Relaxed structures from a DFT study of the aqueous cleavage of the Ge-H bond of Ge(SiH3)2F-H (a cluster model of SiGe) by HF; 3 further explicit waters

They can include metastable forms and fragments. Learned potentials proposed many of the starting structures.

The reactants' complex (2 F, 1 Ge, 14 H, 3 O and 2 Si atoms, singlet), relaxed in B3LYP-D4 in a continuum of water:
22
pbc="F F F"
F 1.679 1.699 -0.087
Ge 0.893 0.03 -0.5
Si 2.463 -0.885 -2.056
Si -1.224 0.803 -1.318
H 0.953 -0.532 0.925
F -1.536 -1.898 1.661
O 0.19 2.315 2.133
O -0.156 -2.293 -0.703
O -1.702 0.401 2.416
H 3.249 -1.968 -1.413
H 3.388 0.179 -2.524
H 1.726 -1.438 -3.219
H -1.291 0.543 -2.779
H -1.344 2.263 -1.08
H -2.345 0.098 -0.653
H -2.5 0.817 2.052
H 0.75 2.351 2.924
H 0.813 2.192 1.384
H -0.741 -2.285 0.084
H -0.727 -2.525 -1.452
H -0.965 1.055 2.264
H -1.573 -0.921 1.944

The products' complex (2 F, 1 Ge, 14 H, 3 O and 2 Si atoms, singlet), relaxed in B3LYP-D4 in a continuum of water:
22
pbc="F F F"
F -0.679 0.711 -2.772
Ge 0.115 0.375 -1.157
Si -1.496 1.203 0.419
Si 2.431 0.866 -1.552
H 0.164 3.533 -1.614
F -0.087 -1.429 -1.302
O -0.295 -2.196 2.445
O -1.71 -3.027 0.244
O 1.24 -0.424 1.056
H -2.522 1.985 -0.313
H -2.116 0.044 1.1
H -0.787 2.066 1.391
H 3.165 -0.42 -1.611
H 2.558 1.594 -2.837
H 2.925 1.703 -0.435
H -1.225 -2.46 -0.389
H 0.694 -1.05 1.601
H -0.88 -1.737 3.066
H -0.889 -2.52 1.724
H -2.626 -2.712 0.211
H 1.507 0.28 1.666
H 0.511 3.614 -0.941

An intermediate (2 F, 1 Ge, 14 H, 3 O and 2 Si atoms, singlet), relaxed in B3LYP-D4 in a continuum of water:
22
pbc="F F F"
F -1.029 -0.457 -2.124
Ge -0.884 0.146 -0.322
Si -0.209 -1.92 0.685
Si -3.096 0.963 0.076
H 0.187 1.202 -0.617
F 2.865 -0.224 -0.847
O 2.296 0.983 1.635
O -0.413 1.106 1.938
O 1.533 -0.844 -2.792
H 1.135 -1.799 1.3
H -0.189 -2.993 -0.341
H -1.193 -2.273 1.74
H -4.006 0.513 -1.008
H -3.089 2.447 0.125
H -3.582 0.433 1.374
H 2.291 -0.46 -1.645
H 2.715 1.856 1.596
H 2.445 0.593 0.75
H 0.579 1.094 1.938
H -0.687 0.634 2.74
H 0.564 -0.707 -2.648
H 1.767 -0.293 -3.556

An intermediate (2 F, 1 Ge, 14 H, 3 O and 2 Si atoms, singlet), relaxed in B3LYP-D4 in a continuum of water:
22
pbc="F F F"
F 0.63 3.931 -0.07
Ge -0.087 2.185 0.095
Si -1.403 2.113 -1.896
Si 1.953 0.947 0.243
H -0.831 2.448 1.417
F -1.004 0.087 0.3
O 0.368 -3.181 0.763
O -0.454 -1.409 2.316
O -0.414 -1.895 -1.225
H -0.948 0.99 -2.754
H -1.28 3.376 -2.672
H -2.835 1.905 -1.558
H 2.018 -0.05 -0.855
H 3.133 1.845 0.135
H 2.025 0.227 1.541
H -1.218 -2.266 -1.62
H 1.339 -3.248 0.763
H 0.085 -2.475 1.505
H 0.25 -0.993 2.837
H -0.693 -0.744 1.602
H 0.069 -2.716 -0.145
H -0.703 -1.076 -0.72
